Relaxed structures: Ir(111) on YF3(010) (β-YF3 structure)

The metal film is strained to fit the substrate, and the learned potential PET-MAD placed it. DFT then relaxed the substrate's upper half and the film's two nearest planes, with the rest of the film rigid.

The substrate's slab alone (96 F and 32 Y atoms), relaxed in r2SCAN+rVV10:
128
Lattice="4.3468 6.3644 0 -13.0405 6.3644 0 0 0 33.23" pbc="T T F"
F -0.607 1.011 5.5
F -5.917 4.194 5.5
F -1.57 4.194 5.5
F 2.777 4.194 5.5
F -9.301 7.376 5.5
F -4.954 7.376 5.5
F -0.607 7.376 5.5
F -5.917 10.558 5.5
F -3.895 3.318 6.714
F 0.452 3.318 6.714
F -11.323 6.5 6.714
F -6.976 6.5 6.714
F -2.629 6.5 6.714
F 1.718 6.5 6.714
F -8.242 9.683 6.714
F -3.895 9.683 6.714
Y -1.827 2.38 6.757
Y -9.043 5.563 6.757
Y -4.697 5.563 6.757
Y -0.35 5.563 6.757
Y -10.521 8.745 6.757
Y -6.174 8.745 6.757
Y -1.827 8.745 6.757
Y -9.043 11.927 6.757
F -0.559 1.054 8.074
F -5.964 4.236 8.074
F -1.617 4.236 8.074
F 2.73 4.236 8.074
F -9.253 7.418 8.074
F -4.906 7.418 8.074
F -0.559 7.418 8.074
F -5.964 10.6 8.074
F -2.703 2.139 8.891
F -8.167 5.321 8.892
F -3.82 5.321 8.892
F 0.527 5.321 8.892
F -11.397 8.503 8.891
F -7.05 8.503 8.891
F -2.703 8.503 8.891
F -8.167 11.685 8.892
Y 0.281 0.831 10.19
F -4.725 3.042 10.198
F -0.378 3.042 10.198
Y -6.803 4.013 10.191
Y -2.457 4.013 10.191
Y 1.89 4.013 10.191
F -10.491 6.225 10.198
F -6.144 6.225 10.198
F -1.797 6.225 10.198
F 2.55 6.225 10.198
Y -8.412 7.196 10.19
Y -4.065 7.195 10.19
Y 0.281 7.195 10.19
F -9.072 9.407 10.198
F -4.725 9.407 10.198
Y -6.803 10.378 10.191
F -2.687 2.126 11.468
F -8.18 5.308 11.468
F -3.833 5.308 11.468
F 0.514 5.308 11.468
F -11.381 8.49 11.468
F -7.034 8.49 11.468
F -2.687 8.49 11.468
F -8.18 11.672 11.468
F -0.514 1.056 12.332
F -6.007 4.238 12.332
F -1.66 4.239 12.332
F 2.687 4.239 12.332
F -9.207 7.421 12.332
F -4.861 7.421 12.332
F -0.514 7.421 12.332
F -6.007 10.603 12.332
Y -1.892 2.349 13.607
F -3.971 3.32 13.6
F 0.376 3.32 13.6
Y -8.977 5.531 13.607
Y -4.63 5.531 13.607
Y -0.283 5.531 13.607
F -11.245 6.502 13.6
F -6.898 6.502 13.6
F -2.551 6.502 13.6
F 1.796 6.502 13.6
Y -10.586 8.713 13.607
Y -6.239 8.713 13.607
Y -1.892 8.713 13.607
F -8.317 9.684 13.6
F -3.971 9.684 13.6
Y -8.977 11.895 13.607
F -0.529 1.04 14.906
F -5.994 4.222 14.906
F -1.647 4.222 14.906
F 2.7 4.222 14.906
F -9.223 7.404 14.906
F -4.876 7.404 14.906
F -0.529 7.404 14.906
F -5.994 10.586 14.906
F -2.733 2.123 15.72
F -8.138 5.306 15.72
F -3.791 5.306 15.72
F 0.556 5.306 15.72
F -11.426 8.488 15.72
F -7.08 8.488 15.72
F -2.733 8.488 15.72
F -8.138 11.67 15.72
Y 0.347 0.795 17.037
Y -6.871 3.978 17.036
Y -2.524 3.978 17.036
Y 1.823 3.978 17.036
Y -8.347 7.16 17.037
Y -4 7.16 17.037
Y 0.347 7.16 17.037
Y -6.871 10.342 17.036
F -4.803 3.04 17.08
F -0.456 3.04 17.08
F -10.415 6.222 17.08
F -6.068 6.222 17.08
F -1.721 6.222 17.08
F 2.625 6.222 17.08
F -9.149 9.405 17.08
F -4.803 9.405 17.08
F -2.781 2.165 18.293
F -8.09 5.347 18.293
F -3.743 5.347 18.293
F 0.604 5.347 18.293
F -11.474 8.529 18.293
F -7.128 8.529 18.293
F -2.781 8.529 18.293
F -8.09 11.711 18.293

The strained film alone (72 Ir atoms), relaxed in r2SCAN+rVV10:
72
Lattice="4.3468 6.3644 0 -13.0405 6.3644 0 0 0 33.23" pbc="T T F"
Ir 0.905 2.12 20.592
Ir -1.752 2.474 20.592
Ir -4.408 2.827 20.592
Ir 2.353 4.242 20.592
Ir -0.303 4.595 20.592
Ir -2.959 4.949 20.592
Ir -5.616 5.302 20.592
Ir -8.272 5.656 20.592
Ir -10.929 6.01 20.592
Ir 3.802 6.363 20.592
Ir 1.146 6.717 20.592
Ir -1.51 7.07 20.592
Ir -4.167 7.424 20.592
Ir -6.823 7.777 20.592
Ir -9.48 8.131 20.592
Ir -2.718 9.545 20.592
Ir -5.374 9.899 20.592
Ir -8.031 10.252 20.592
Ir -0.503 1.545 22.791
Ir -3.16 1.898 22.791
Ir 0.946 3.666 22.791
Ir -1.71 4.02 22.791
Ir -4.367 4.373 22.791
Ir -7.023 4.727 22.791
Ir -9.68 5.08 22.791
Ir 2.395 5.788 22.791
Ir -0.262 6.141 22.791
Ir -2.918 6.495 22.791
Ir -5.574 6.848 22.791
Ir -8.231 7.202 22.791
Ir -10.887 7.555 22.791
Ir -1.469 8.616 22.791
Ir -4.125 8.97 22.791
Ir -6.782 9.323 22.791
Ir -9.438 9.677 22.791
Ir -7.989 11.798 22.791
Ir -1.902 0.962 24.983
Ir -0.453 3.083 24.983
Ir -3.11 3.437 24.983
Ir -5.766 3.791 24.983
Ir -8.423 4.144 24.983
Ir 0.996 5.205 24.983
Ir -1.661 5.558 24.983
Ir -4.317 5.912 24.983
Ir -6.974 6.266 24.983
Ir -9.63 6.619 24.983
Ir -12.286 6.973 24.983
Ir -0.212 7.68 24.983
Ir -2.868 8.033 24.983
Ir -5.525 8.387 24.983
Ir -8.181 8.741 24.983
Ir -10.837 9.094 24.983
Ir -6.732 10.862 24.983
Ir -9.389 11.216 24.983
Ir 0.835 2.141 27.196
Ir -1.822 2.494 27.196
Ir -4.478 2.848 27.196
Ir 2.284 4.262 27.196
Ir -0.373 4.616 27.196
Ir -3.029 4.969 27.196
Ir -5.686 5.323 27.196
Ir -8.342 5.676 27.196
Ir -10.998 6.03 27.196
Ir 3.733 6.383 27.196
Ir 1.076 6.737 27.196
Ir -1.58 7.091 27.196
Ir -4.237 7.444 27.196
Ir -6.893 7.798 27.196
Ir -9.55 8.151 27.196
Ir -2.788 9.566 27.196
Ir -5.444 9.919 27.196
Ir -8.101 10.273 27.196
